Relaxed surfaces of AsSb3S4Br3Cl (P1)

Miller indices refer to the conventional cell with roughly a = 8.3 Å, b = 4.0 Å, c = 9.6 Å, alpha = 90.3°, beta = 90.2°, gamma = 91.2°. A slab's termination, or an adsorbate's site, needn't be the most stable one. Unless it was free, the lattice is the bulk crystal's, which may come from another functional.

A (100) slab (2 As, 6 Br, 2 Cl, 8 S and 6 Sb atoms), relaxed in r2SCAN+rVV10 with the first 10 atoms held:
24
Lattice="3.963 0 0 0.0507 9.6377 0 0 0 29.3219" pbc="T T F"
Sb 0.062 3.439 11.587
Br 0.107 7.922 12.451
Br 2.098 1.629 12.688
Sb 2.094 6.049 13.537
S 0.104 4.3 13.914
S 1.951 9.259 15.408
As 3.439 1.235 15.91
Br 3.975 6.487 16.574
Cl 2.074 2.931 16.769
Sb 1.776 8.329 17.702
S 2.148 9.314 7.09
As 3.612 1.253 7.727
Br 0.162 6.498 8.202
Cl 2.253 2.954 8.59
Sb 1.902 8.24 9.32
S 0.013 0.409 9.791
S 2.091 5.206 11.213
S 3.799 0.459 18.045
S 1.895 5.156 19.473
Sb 3.819 3.346 19.894
Br 3.89 7.914 20.755
Br 1.899 1.599 20.984
Sb 1.866 6.007 21.752
S 3.871 4.276 22.212

A (100) slab (2 As, 6 Br, 2 Cl, 8 S and 6 Sb atoms), relaxed in r2SCAN+rVV10 with the first 10 atoms held:
24
Lattice="3.963 0 0 0.0507 9.6377 0 0 0 29.3805" pbc="T T F"
As 3.619 1.217 11.841
Br 0.192 6.47 12.506
Cl 2.254 2.914 12.7
Sb 1.956 8.311 13.634
S 0.015 0.442 13.972
S 2.092 5.202 15.408
Sb 0.062 3.439 15.787
Br 0.107 7.922 16.651
Br 2.098 1.629 16.887
Sb 2.094 6.049 17.737
S 2.32 5.156 7.103
Sb 0.331 3.41 7.581
Br 0.311 7.872 8.358
Br 2.313 1.558 8.614
Sb 2.385 6.099 9.399
S 0.328 4.295 9.847
S 2.128 9.24 11.346
S 0.102 4.306 18.116
S 1.937 9.255 19.59
As 3.382 1.302 20.089
Cl 2.029 2.945 20.858
Br 3.975 6.486 20.882
Sb 1.672 8.422 21.859
S 3.768 0.563 22.248

A (10-1) slab (2 As, 6 Br, 2 Cl, 8 S and 6 Sb atoms), relaxed in r2SCAN+rVV10 with the first 10 atoms held:
24
Lattice="3.963 0 0 0.2307 12.6851 0 0 0 24.6737" pbc="T T F"
S 0.334 12.418 9.979
S 4.029 6.815 10.605
Sb 2.094 1.304 10.833
Br 0.107 3.432 11.23
Cl 2.305 9.519 11.252
Br 0.243 12.342 13.422
Br 2.148 5.815 13.59
Sb 4.076 7.905 13.935
S 1.951 2.519 14.344
S 2.142 9.489 14.797
Br 0.171 5.071 7.137
Br 2.334 11.234 7.232
Sb 0.095 0.599 7.677
S 2.138 7.91 8.041
S 2.095 2.187 8.52
Sb 1.924 5.695 9.132
As 3.672 8.769 9.493
Sb 1.719 0.363 15.499
As 3.467 3.429 15.808
S 0.155 7.037 16.265
S 3.82 1.456 16.941
Sb 2.112 8.617 17.083
Cl 2.1 4.181 17.475
Br 4.133 10.717 17.571

A (101) slab (2 As, 6 Br, 2 Cl, 8 S and 6 Sb atoms), relaxed in r2SCAN+rVV10 with the first 10 atoms held:
24
Lattice="3.963 0 0 -0.1293 12.7119 0 0 0 24.8214" pbc="T T F"
S 0.066 8.484 9.97
S 0.284 1.396 10.607
Sb 1.956 6.92 10.864
Br 0.192 4.788 11.205
Br 2.148 11.281 11.413
Br 0.107 8.587 13.409
Cl 2.254 2.213 13.666
As 3.619 0.366 14.116
S 2.092 5.713 14.234
S 1.951 11.526 14.785
Br 0.276 3.191 7.168
Cl 2.311 9.498 7.385
S 2.274 0.322 7.927
As 3.671 7.685 7.872
S 2.148 6.119 8.521
Sb 2.308 2.5 9.121
Sb 0.131 11.987 9.378
Sb 2.08 7.857 15.438
Sb 0.078 4.624 15.7
S 0.021 1.189 16.234
S 0.103 6.8 16.891
Sb 1.753 12.33 17.092
Br 0.021 10.234 17.533
Br 2.088 3.939 17.683

A (20-1) slab (3 As, 9 Br, 3 Cl, 12 S and 9 Sb atoms), relaxed in r2SCAN+rVV10 with the first 17 atoms held:
36
Lattice="3.963 0 0 0.2814 20.9578 0 0 0 26.5253" pbc="T T F"
Br 0.243 14.878 10.942
S 2.181 17.884 10.964
S 0.104 1.816 11.437
Br 0.107 5.72 11.522
Sb 2.094 3.571 11.781
As 3.72 19.17 12.062
Sb 2.007 16.124 12.705
Sb 4.076 10.798 12.762
Br 2.148 8.701 13.059
S 2.142 12.568 13.109
Cl 2.356 20.389 13.52
S 4.08 17.616 13.714
Br 3.975 2.776 14.745
S 1.951 5.783 14.767
S 0.154 10.672 15.239
Br 4.121 14.576 15.324
Sb 2.144 12.427 15.583
Br 0.151 6.138 7.054
S 2.138 9.149 7.169
As 3.647 10.347 8.381
Sb 1.9 7.282 8.794
Sb 0.088 1.945 8.983
Br 2.384 20.813 9.181
S 2.093 3.72 9.303
Cl 2.286 11.554 9.847
S 4.015 8.744 9.933
As 3.47 7.088 15.887
Sb 1.726 4.068 16.516
Sb 4.073 19.541 16.552
S 1.882 0.418 16.878
Br 2.171 17.511 16.879
Cl 2.104 8.308 17.252
S 3.823 5.543 17.559
S 4.138 19.49 19.051
Br 3.886 2.459 19.155
Sb 1.837 0.302 19.306

A (201) slab (3 As, 9 Br, 3 Cl, 12 S and 9 Sb atoms), relaxed in r2SCAN+rVV10 with the first 15 atoms held:
36
Lattice="3.963 0 0 -0.0786 20.9903 0 0 0 26.4237" pbc="T T F"
As 3.619 0.781 10.936
Cl 2.254 2.678 11.058
Br 2.148 12.005 11.616
S 0.154 14.943 11.691
S 2.092 5.848 12.645
Br 0.107 8.837 12.716
S 0.015 0.908 13.201
Br 0.063 18.002 13.275
Sb 1.827 20.138 13.586
Sb 0.062 4.377 13.689
Sb 2.094 7.544 14.452
As 3.49 12.912 14.733
S 1.951 11.232 14.908
Cl 2.125 14.81 14.854
S 0.104 6.085 15.487
S 2.158 7.929 7.241
As 3.668 9.635 7.203
Cl 2.31 11.526 7.324
S 2.147 14.705 8.811
Br 0.144 17.689 8.942
Br 0.175 5.783 9.384
S 0.069 9.682 9.433
Sb 1.902 7.843 9.709
Sb 0.124 13.264 9.889
Sb 2.179 16.425 10.591
S 2.017 20.084 11.109
Br 2.089 3.137 15.385
S 1.938 17.939 16.466
Br -0.028 20.97 16.552
S 3.859 13.067 17.002
Br 0.016 9.185 17.165
Sb 1.759 11.305 17.351
Sb 3.858 16.459 17.567
Sb 1.898 19.636 18.217
Br 1.948 15.244 19.261
S -0.049 18.214 19.329

A (001) slab (2 As, 6 Br, 2 Cl, 8 S and 6 Sb atoms), relaxed in r2SCAN+rVV10 with the first 14 atoms held:
24
Lattice="3.963 0 0 -0.18 8.2683 0 0 0 34.849" pbc="T T F"
Br 0.056 3.947 11.778
Br -0.039 8.067 13.221
Sb 2.043 5.029 13.653
S 2.041 2.699 14.495
S 0.053 5.402 15.403
Sb 0.012 3.074 16.259
Cl 2.024 8.254 16.778
Br 2.047 4.17 18.071
As 3.388 7.391 18.472
S 3.928 1.252 19.252
S 1.849 6.887 20.085
Sb 1.855 0.91 21.02
Br 0.006 3.926 21.416
Br -0.089 8.047 22.859
Cl 2.053 8.188 7.146
As 3.422 7.46 8.788
S -0.004 1.313 9.564
S 1.924 6.892 10.434
Sb 1.856 0.901 11.337
Sb 2.001 4.995 23.283
S 1.998 2.692 24.161
S 0.012 5.41 25.053
Sb 0.01 3.116 25.945
Br 1.996 4.105 27.75

A (10-2) slab (3 As, 9 Br, 3 Cl, 12 S and 9 Sb atoms), relaxed in r2SCAN+rVV10 with the first 18 atoms held:
36
Lattice="3.963 0 0 0.4107 19.1224 0 0 0 29.9573" pbc="T T F"
Sb 0.473 18.179 12.32
Br 0.287 7.703 12.463
As 3.85 13.335 12.585
S 0.246 11.103 12.984
Br 0.192 3.417 13.293
S 2.092 0.27 13.655
S 0.514 16.6 14.233
Cl 2.485 13.444 14.483
S 2.131 5.817 15.104
Sb 1.956 3.366 15.452
Br 2.328 9.178 15.474
Sb 2.504 17.804 15.556
Sb 0.293 11.038 16.487
Br 0.107 0.561 16.63
As 3.67 6.194 16.752
S 4.029 3.962 17.152
Br 0.423 15.398 17.46
S 2.322 12.251 17.822
Br 2.271 4.36 7.086
Sb 0.321 6.125 8.156
Br 0.347 10.611 9.142
S 2.281 7.387 9.479
S 0.298 4.589 10.076
S 2.316 12.992 10.934
Sb 2.107 10.534 11.221
Br 2.521 16.391 11.241
Sb 2.293 5.842 11.4
S 0.336 9.46 18.416
Cl 2.305 6.345 18.588
S 2.377 17.828 19.242
Sb 2.104 15.415 19.647
Sb 2.293 10.687 19.699
Br 0.355 12.544 20.825
As 3.879 18.195 20.938
S 4.231 15.977 21.38
Cl 2.515 18.432 22.725

A (102) slab (3 As, 9 Br, 3 Cl, 12 S and 9 Sb atoms), relaxed in r2SCAN+rVV10 with the first 17 atoms held:
36
Lattice="3.963 0 0 -0.3093 19.1579 0 0 0 29.9814" pbc="T T F"
As 3.31 19.031 12.33
Sb 0.062 4.401 12.405
S 0.104 6.844 12.836
Br -0.073 14.556 13.131
S 1.771 17.784 13.47
S 0.015 1.321 14.075
Br 2.098 4.437 14.522
S 1.912 12.11 14.851
Sb 1.914 14.548 15.296
Sb 1.906 0.136 15.431
Cl 2.074 8.617 15.459
As 3.439 7.019 16.489
Br -0.168 17.391 16.451
Sb -0.118 11.547 16.564
S -0.076 13.99 16.995
Br 0.056 2.544 17.29
S 1.9 5.772 17.629
Cl 2.114 13.347 7.101
As 3.477 11.896 8.173
Br 0.095 7.339 8.997
S 1.977 10.587 9.315
S -0.127 13.356 9.896
S 2.091 4.91 10.691
Sb 2.131 7.377 11.062
Sb 1.715 12.108 11.228
Cl 2.258 1.416 11.286
Br 0.025 10.229 12.319
S 3.801 8.482 18.233
Br 1.91 11.546 18.682
S 2.047 0.08 19.012
Sb 2.044 2.5 19.445
Sb 1.699 7.277 19.548
Br -0.023 5.404 20.634
Sb -0.24 18.681 20.759
S 0.064 1.951 21.175
Br 1.736 18.596 22.811
